Relaxed structures: CsKHCl

A uniaxial stress strained CsKHCl along [001]. Positive strain is tensile. Indices refer to the conventional cell of the ordered crystal (P4mm). The atoms and the rest of the lattice relaxed, so that the only stress is the imposed one.

CsKHCl (P4mm), relaxed in optB88-vdW (CP2K):
{"group": "P4mm", "cell": {"a": 4.383, "c": 6.875}, "sites": [["Cl", "1b", 0.5, 0.5, 0.4885], ["Cs", "1b", 0.5, 0.5, 0.9813], ["H", "1a", 0, 0, 0.0734], ["K", "1a", 0, 0, 0.4237]]}

CsKHCl (P4mm), -1.2% uniaxial strain along [001], relaxed in PBEsol (VASP):
{"group": "P4mm", "cell": {"a": 4.373, "c": 6.826}, "sites": [["Cl", "1b", 0.5, 0.5, 0.4914], ["Cs", "1b", 0.5, 0.5, 0.9864], ["H", "1a", 0, 0, 0.0495], ["K", "1a", 0, 0, 0.4395]]}

CsKHCl (P4mm), -1.2% uniaxial strain along [001], relaxed in optB88-vdW (CP2K):
{"group": "P4mm", "cell": {"a": 4.393, "c": 6.792}, "sites": [["Cl", "1b", 0.5, 0.5, 0.4875], ["Cs", "1b", 0.5, 0.5, 0.9817], ["H", "1a", 0, 0, 0.0714], ["K", "1a", 0, 0, 0.4261]]}

CsKHCl (P4mm), +1.2% uniaxial strain along [001], relaxed in PBEsol (VASP):
{"group": "P4mm", "cell": {"a": 4.353, "c": 6.992}, "sites": [["Cl", "1b", 0.5, 0.5, 0.4928], ["Cs", "1b", 0.5, 0.5, 0.9853], ["H", "1a", 0, 0, 0.0548], ["K", "1a", 0, 0, 0.434]]}

CsKHCl (P4mm), +1.2% uniaxial strain along [001], relaxed in optB88-vdW (CP2K):
{"group": "P4mm", "cell": {"a": 4.374, "c": 6.956}, "sites": [["Cl", "1b", 0.5, 0.5, 0.4894], ["Cs", "1b", 0.5, 0.5, 0.9807], ["H", "1a", 0, 0, 0.0752], ["K", "1a", 0, 0, 0.4214]]}

CsKHCl (P4mm), +2.4% uniaxial strain along [001], relaxed in PBEsol (VASP):
{"group": "P4mm", "cell": {"a": 4.344, "c": 7.074}, "sites": [["Cl", "1b", 0.5, 0.5, 0.4937], ["Cs", "1b", 0.5, 0.5, 0.9845], ["H", "1a", 0, 0, 0.0569], ["K", "1a", 0, 0, 0.4316]]}

CsKHCl (P4mm), +2.4% uniaxial strain along [001], relaxed in optB88-vdW (CP2K):
{"group": "P4mm", "cell": {"a": 4.364, "c": 7.039}, "sites": [["Cl", "1b", 0.5, 0.5, 0.4906], ["Cs", "1b", 0.5, 0.5, 0.98], ["H", "1a", 0, 0, 0.0769], ["K", "1a", 0, 0, 0.4192]]}

CsKHCl (P4mm), +2.4% uniaxial strain along [001], other dimensions held, relaxed in PBEsol (VASP):
{"group": "P4mm", "cell": {"a": 4.363, "c": 7.074}, "sites": [["Cl", "1b", 0.5, 0.5, 0.4931], ["Cs", "1b", 0.5, 0.5, 0.9851], ["H", "1a", 0, 0, 0.0566], ["K", "1a", 0, 0, 0.432]]}

CsKHCl (P4mm), +2.4% uniaxial strain along [001], other dimensions held, relaxed in optB88-vdW (CP2K):
{"group": "P4mm", "cell": {"a": 4.383, "c": 7.039}, "sites": [["Cl", "1b", 0.5, 0.5, 0.4901], ["Cs", "1b", 0.5, 0.5, 0.9804], ["H", "1a", 0, 0, 0.0769], ["K", "1a", 0, 0, 0.4193]]}
